Relaxed structures: Fm-3m Au(110) on I-43m Li3NbO4(110)

4 cells of Au(110) on 1 of Li3NbO4(110), with [1-11] along [1-1-1]; the film is strained by +1.7% and +1.7% in the plane and −2.0% along its normal. The learned potential PET-MAD placed the film on the substrate, for up to three pairs of terminations. DFT then relaxed up to 6 Å on each side of the interface, with the rest of the substrate held and the rest of the film rigid, and the same atoms of each slab alone.

The interface (32 Au, 36 Li, 12 Nb and 48 O atoms), relaxed in r2SCAN+rVV10:
128
Lattice="7.2394 0 0 -2.4131 6.8254 0 0 0 43.2" pbc="T T F"
O 5.405 5.027 6.959
O 2.942 6.767 6.962
Li 4.503 3.428 7.171
Li 1.738 5.383 7.177
Nb 4.22 5.96 7.978
O 3.055 4.314 8.196
Li 4.36 0.784 8.438
Li -0.711 4.368 8.436
O 0.556 0.782 8.49
O 5.417 2.509 8.467
O 0.564 5.94 8.469
Li 1.964 2.77 8.63
O 5.59 0.005 9.803
O 2.963 1.64 9.773
Nb 6.552 1.913 9.814
O 0.563 3.337 9.771
Li 4.121 3.368 9.818
Li 1.801 5.006 9.82
O -1.857 5.27 9.803
Nb -0.377 6.813 9.813
O 0.553 0.779 11.17
O 3.07 4.341 11.243
O 5.502 2.503 11.255
Li 1.899 2.685 11.262
O 0.528 6.02 11.257
Li 4.177 0.93 11.444
Li -0.517 4.251 11.445
Nb 4.149 5.869 11.462
Li 4.315 3.306 12.67
Li 1.679 5.17 12.67
O 5.393 5.163 12.683
O 3.07 6.805 12.683
O 2.979 1.75 12.834
Li 6.505 1.757 12.846
O 0.657 3.392 12.834
Li -0.512 6.719 12.846
Nb 1.733 2.45 14.047
Li 4.315 0.83 14.1
Li -0.655 4.345 14.1
O 0.657 0.929 14.256
O 5.36 2.591 14.291
O 0.657 5.917 14.291
Li 4.315 6.102 14.284
O 2.963 4.191 14.366
Li 6.584 1.549 15.714
O 2.963 1.856 15.714
O 0.762 3.413 15.714
Nb 4.455 3.413 15.714
O 5.36 5.055 15.714
Nb 1.733 5.338 15.714
Li -0.734 6.724 15.714
O 2.979 6.738 15.714
O 5.36 2.591 17.136
O 2.963 4.191 17.062
O 0.657 5.917 17.136
Li 4.315 6.102 17.143
O 0.657 0.929 17.172
Li 4.315 0.83 17.328
Li -0.655 4.345 17.328
Nb 1.733 2.45 17.381
O 2.979 1.75 18.594
Li 6.505 1.757 18.581
O 0.657 3.392 18.594
Li -0.512 6.719 18.581
O 5.393 5.163 18.745
O 3.07 6.805 18.745
Li 4.315 3.306 18.757
Li 1.679 5.17 18.757
Li 4.174 0.925 20
Li -0.519 4.244 20
Nb 4.152 5.873 19.956
O 5.507 2.495 20.189
Li 1.9 2.688 20.196
O 3.072 4.346 20.179
O 0.515 6.024 20.189
O 0.545 0.772 20.265
Nb 6.554 1.915 21.647
Li 4.109 3.335 21.625
Li 1.772 4.987 21.623
O 5.376 5.254 21.627
Nb -0.381 6.818 21.647
O 3.16 6.821 21.627
O 2.949 1.645 21.688
O 0.567 3.33 21.687
O 0.539 0.764 22.925
Li 4.302 0.836 23.033
O 5.415 2.515 22.984
Li 1.92 2.716 22.971
Li -0.648 4.337 23.033
O 0.565 5.944 22.983
O 3.063 4.335 23.149
Nb 4.167 5.896 23.33
Li 4.54 3.352 24.444
O 5.412 5.036 24.408
Li 1.65 5.393 24.438
O 2.94 6.783 24.407
Au 3.159 2.105 26.45
Au 5.621 0.516 26.517
Au 0.878 3.716 26.454
Au -1.443 5.509 26.522
Au 5.631 2.975 27.737
Au 3.263 4.675 27.668
Au 0.874 6.343 27.737
Au 0.816 1.211 27.757
Au 5.647 0.387 29.233
Au -1.582 5.497 29.234
Au 3.23 2.086 29.255
Au 0.824 3.786 29.256
Au 0.822 1.234 30.615
Au 5.645 2.945 30.61
Au 3.239 4.652 30.582
Au 0.828 6.353 30.609
Au 5.653 0.387 32.054
Au 3.24 2.093 32.054
Au 0.827 3.8 32.054
Au -1.587 5.506 32.054
Au 0.827 1.239 33.422
Au 5.653 2.945 33.422
Au 3.24 4.651 33.422
Au 0.827 6.358 33.422
Au 5.655 0.383 35.011
Au 3.242 2.089 35.011
Au 0.829 3.795 35.011
Au -1.584 5.502 35.011
Au 0.831 1.235 36.198
Au 5.657 2.941 36.198
Au 3.244 4.648 36.198
Au 0.831 6.354 36.198

The slab of I-43m Li3NbO4(110) alone (36 Li, 12 Nb and 48 O atoms), relaxed in r2SCAN+rVV10:
96
Lattice="7.2394 0 0 -2.4131 6.8254 0 0 0 30.72" pbc="T T F"
O 5.405 5.027 6.606
O 2.942 6.767 6.609
Li 4.503 3.428 6.819
Li 1.738 5.383 6.824
Nb 4.22 5.96 7.625
O 3.055 4.314 7.843
O 0.556 0.782 8.137
Li 4.36 0.784 8.085
O 5.417 2.509 8.114
Li -0.711 4.368 8.083
O 0.564 5.94 8.116
Li 1.964 2.77 8.277
O 2.963 1.64 9.42
O 0.563 3.337 9.419
O -1.857 5.27 9.45
O 5.59 0.005 9.45
Nb 6.552 1.913 9.461
Li 4.121 3.368 9.465
Li 1.801 5.006 9.467
Nb -0.377 6.813 9.46
O 0.553 0.779 10.817
O 5.502 2.503 10.902
Li 1.899 2.685 10.909
O 3.07 4.341 10.89
O 0.528 6.02 10.904
Li 4.177 0.93 11.091
Li -0.517 4.251 11.092
Nb 4.149 5.869 11.109
Li 4.315 3.306 12.317
Li 1.679 5.17 12.317
O 5.393 5.163 12.33
O 3.07 6.805 12.33
O 2.979 1.75 12.481
Li 6.505 1.757 12.493
O 0.657 3.392 12.481
Li -0.512 6.719 12.493
Li 4.315 0.83 13.747
Nb 1.733 2.45 13.694
Li -0.655 4.345 13.747
O 0.657 0.929 13.903
O 5.36 2.591 13.938
O 0.657 5.917 13.938
Li 4.315 6.102 13.931
O 2.963 4.191 14.013
Li 6.584 1.549 15.361
O 2.963 1.856 15.361
O 0.762 3.413 15.361
Nb 4.455 3.413 15.361
O 5.36 5.055 15.361
Nb 1.733 5.338 15.361
Li -0.734 6.724 15.361
O 2.979 6.738 15.361
O 2.963 4.191 16.709
O 0.657 0.929 16.819
O 5.36 2.591 16.783
O 0.657 5.917 16.783
Li 4.315 6.102 16.79
Li 4.315 0.83 16.975
Nb 1.733 2.45 17.028
Li -0.655 4.345 16.975
O 2.979 1.75 18.241
Li 6.505 1.757 18.228
O 0.657 3.392 18.241
Li -0.512 6.719 18.228
Li 4.315 3.306 18.404
Li 1.679 5.17 18.404
O 5.393 5.163 18.392
O 3.07 6.805 18.392
Li 4.175 0.929 19.642
Li -0.516 4.245 19.641
Nb 4.152 5.871 19.613
O 5.507 2.501 19.824
Li 1.9 2.686 19.82
O 3.073 4.344 19.836
O 0.524 6.024 19.823
O 0.552 0.779 19.906
O 5.585 0.004 21.274
O 2.957 1.639 21.308
Nb 6.551 1.908 21.271
O 0.563 3.333 21.309
Li 4.129 3.366 21.265
Li 1.798 5.012 21.265
O -1.856 5.265 21.274
Nb -0.383 6.81 21.271
Li 1.954 2.76 22.467
O 0.554 0.78 22.586
Li 4.346 0.792 22.646
O 5.415 2.51 22.614
Li -0.698 4.36 22.647
O 0.563 5.94 22.613
O 3.058 4.321 22.876
Nb 4.215 5.957 23.094
Li 4.503 3.427 23.93
Li 1.733 5.384 23.929
O 5.404 5.033 24.114
O 2.946 6.77 24.114

The strained slab of Fm-3m Au(110) alone (32 Au atoms), relaxed in r2SCAN+rVV10:
32
Lattice="7.2394 0 0 -2.4131 6.8254 0 0 0 23.04" pbc="T T F"
Au 5.644 0.379 6.694
Au 3.231 2.085 6.694
Au 0.818 3.792 6.694
Au -1.595 5.498 6.694
Au 0.817 1.232 7.876
Au 5.643 2.939 7.876
Au 3.23 4.645 7.876
Au 0.817 6.351 7.876
Au 5.64 0.38 9.455
Au 3.227 2.087 9.455
Au 0.814 3.793 9.455
Au -1.599 5.499 9.455
Au 0.813 1.234 10.788
Au 5.64 2.94 10.788
Au 3.227 4.646 10.788
Au 0.814 6.353 10.788
Au 5.64 0.38 12.254
Au 3.226 2.087 12.254
Au 0.813 3.793 12.254
Au -1.6 5.5 12.254
Au 0.814 1.232 13.621
Au 5.64 2.938 13.621
Au 3.227 4.645 13.621
Au 0.814 6.351 13.621
Au 5.642 0.376 15.21
Au 3.229 2.082 15.21
Au 0.816 3.789 15.21
Au -1.597 5.495 15.21
Au 0.818 1.228 16.398
Au 5.644 2.935 16.398
Au 3.231 4.641 16.398
Au 0.818 6.347 16.398

The interface (32 Au, 36 Li, 12 Nb and 48 O atoms), relaxed in r2SCAN+rVV10:
128
Lattice="7.2394 0 0 -2.4131 6.8254 0 0 0 43.2" pbc="T T F"
O 3.216 6.815 6.944
O 5.431 4.888 6.991
Li 6.671 1.458 7.091
Li 4.472 3.32 7.205
Nb 4.211 5.742 8.039
Li 4.392 0.556 8.339
O 5.565 2.392 8.341
O 3.159 4.171 8.328
O 0.609 0.812 8.444
Li -0.544 4.406 8.365
O 0.627 5.96 8.498
Li 1.978 2.725 8.666
O 2.998 1.633 9.813
O 0.575 3.329 9.789
Li 1.823 4.974 9.768
O -1.812 5.27 9.81
Nb -0.34 6.806 9.789
O 3.213 6.784 9.795
Nb -0.649 1.885 9.852
Li 4.117 3.282 9.874
O 0.531 0.796 11.171
O 5.476 2.506 11.22
Li 1.913 2.681 11.276
O 3.077 4.331 11.268
O 0.527 6.028 11.274
Li 4.148 0.908 11.444
Li -0.5 4.287 11.429
Nb 4.143 5.862 11.468
Li 4.315 3.306 12.674
Li 1.679 5.17 12.674
O 5.393 5.163 12.687
O 3.07 6.805 12.687
O 2.979 1.75 12.838
O 0.657 3.392 12.838
Li 6.505 1.757 12.851
Li -0.512 6.719 12.851
Li 4.315 0.83 14.104
Nb 1.733 2.45 14.051
Li -0.655 4.345 14.104
O 0.657 0.929 14.26
O 5.36 2.591 14.295
O 0.657 5.917 14.295
Li 4.315 6.102 14.289
O 2.963 4.191 14.37
Li 6.584 1.549 15.718
O 2.963 1.856 15.718
O 0.762 3.413 15.718
Nb 4.455 3.413 15.718
O 5.36 5.055 15.718
Nb 1.733 5.338 15.718
Li -0.734 6.724 15.718
O 2.979 6.738 15.718
O 5.36 2.591 17.14
O 2.963 4.191 17.066
O 0.657 5.917 17.14
Li 4.315 6.102 17.147
O 0.657 0.929 17.175
Li 4.315 0.83 17.332
Li -0.655 4.345 17.332
Nb 1.733 2.45 17.385
O 2.979 1.75 18.598
Li 6.505 1.757 18.585
O 0.657 3.392 18.598
Li -0.512 6.719 18.585
O 5.393 5.163 18.749
O 3.07 6.805 18.749
Li 4.315 3.306 18.762
Li 1.679 5.17 18.762
Li 4.154 0.912 20.009
Li -0.512 4.267 20.026
Nb 4.149 5.869 19.956
O 5.485 2.495 20.243
Li 1.911 2.679 20.19
O 3.081 4.336 20.172
O 0.519 6.025 20.18
O 0.524 0.789 20.279
Nb -0.645 1.898 21.641
Li 4.115 3.257 21.58
Li 1.775 4.962 21.642
O -1.83 5.255 21.619
O 2.988 1.633 21.663
O 0.589 3.321 21.687
Nb -0.346 6.808 21.671
O 3.193 6.774 21.651
Li 1.956 2.671 22.943
O 0.592 0.788 22.974
O 0.625 5.959 22.956
Li 4.327 0.653 23.139
O 5.557 2.405 23.128
O 3.15 4.177 23.091
Li -0.43 4.367 23.212
Nb 4.167 5.728 23.273
Li 4.448 3.288 24.41
O 5.434 4.954 24.394
O 3.198 6.819 24.426
Li -0.462 1.484 24.513
Au 2.927 1.665 26.396
Au 0.653 3.302 26.405
Au -1.731 5.045 26.574
Au 2.869 6.725 26.567
Au 0.551 0.795 27.711
Au 5.4 2.475 27.658
Au 3.012 4.169 27.726
Au 0.571 5.9 27.797
Au 2.977 1.641 29.234
Au 0.555 3.343 29.234
Au 5.391 5.054 29.252
Au 2.97 6.758 29.251
Au 0.557 0.799 30.595
Au 5.383 2.494 30.585
Au 2.969 4.189 30.6
Au 0.557 5.907 30.631
Au 2.968 1.641 32.053
Au 0.555 3.348 32.053
Au 5.382 5.054 32.053
Au 2.969 6.76 32.053
Au 0.556 0.787 33.42
Au 5.382 2.493 33.42
Au 2.969 4.199 33.42
Au 0.556 5.906 33.42
Au 2.971 1.637 35.009
Au 0.558 3.343 35.009
Au 5.384 5.05 35.009
Au 2.971 6.756 35.009
Au 0.56 0.783 36.197
Au 5.386 2.489 36.197
Au 2.973 4.196 36.197
Au 0.56 5.902 36.197

The slab of I-43m Li3NbO4(110) alone (36 Li, 12 Nb and 48 O atoms), relaxed in r2SCAN+rVV10:
96
Lattice="7.2394 0 0 -2.4131 6.8254 0 0 0 30.72" pbc="T T F"
O 5.431 4.888 6.63
O 3.216 6.815 6.583
Li 6.671 1.458 6.73
Li 4.472 3.32 6.844
Nb 4.211 5.742 7.677
Li 4.392 0.556 7.978
O 5.565 2.392 7.98
O 3.159 4.171 7.967
Li -0.544 4.406 8.004
O 0.609 0.812 8.083
O 0.627 5.96 8.137
Li 1.978 2.725 8.305
O 0.575 3.329 9.428
Li 1.823 4.974 9.407
O -1.812 5.27 9.45
Nb -0.34 6.806 9.428
O 3.213 6.784 9.434
O 2.998 1.633 9.452
Nb -0.649 1.885 9.491
Li 4.117 3.282 9.513
O 0.531 0.796 10.809
O 5.476 2.506 10.859
Li 1.913 2.681 10.915
O 3.077 4.331 10.907
O 0.527 6.028 10.913
Li 4.148 0.908 11.083
Li -0.5 4.287 11.068
Nb 4.143 5.862 11.107
Li 4.315 3.306 12.313
Li 1.679 5.17 12.313
O 5.393 5.163 12.326
O 3.07 6.805 12.326
O 2.979 1.75 12.477
Li 6.505 1.757 12.489
O 0.657 3.392 12.477
Li -0.512 6.719 12.489
Li 4.315 0.83 13.743
Nb 1.733 2.45 13.69
Li -0.655 4.345 13.743
O 0.657 0.929 13.899
O 5.36 2.591 13.934
O 0.657 5.917 13.934
Li 4.315 6.102 13.927
O 2.963 4.191 14.009
Li 6.584 1.549 15.357
O 2.963 1.856 15.357
O 0.762 3.413 15.357
Nb 4.455 3.413 15.357
O 5.36 5.055 15.357
Nb 1.733 5.338 15.357
Li -0.734 6.724 15.357
O 2.979 6.738 15.357
O 2.963 4.191 16.705
O 0.657 0.929 16.814
O 5.36 2.591 16.779
O 0.657 5.917 16.779
Li 4.315 6.102 16.786
Li 4.315 0.83 16.971
Nb 1.733 2.45 17.024
Li -0.655 4.345 16.971
O 2.979 1.75 18.237
Li 6.505 1.757 18.224
O 0.657 3.392 18.237
Li -0.512 6.719 18.224
Li 4.315 3.306 18.401
Li 1.679 5.17 18.401
O 5.393 5.163 18.388
O 3.07 6.805 18.388
Li 4.146 0.911 19.637
Nb 4.145 5.861 19.607
Li -0.505 4.279 19.663
Li 1.911 2.681 19.807
O 3.079 4.332 19.812
O 0.526 6.033 19.807
O 0.528 0.8 19.908
O 5.477 2.501 19.862
Nb -0.651 1.876 21.232
Li 4.121 3.281 21.212
O 2.985 1.638 21.268
O 0.573 3.321 21.295
Li 1.82 4.986 21.31
O -1.81 5.268 21.258
Nb -0.343 6.804 21.295
O 3.207 6.78 21.283
Li 1.973 2.722 22.436
O 0.6 0.802 22.636
O 0.627 5.959 22.582
O 5.555 2.382 22.74
O 3.163 4.179 22.747
Li -0.523 4.395 22.724
Li 4.383 0.577 22.759
Nb 4.21 5.751 23.036
Li 4.473 3.332 23.881
Li 6.665 1.467 24.016
O 5.437 4.901 24.077
O 3.218 6.809 24.141
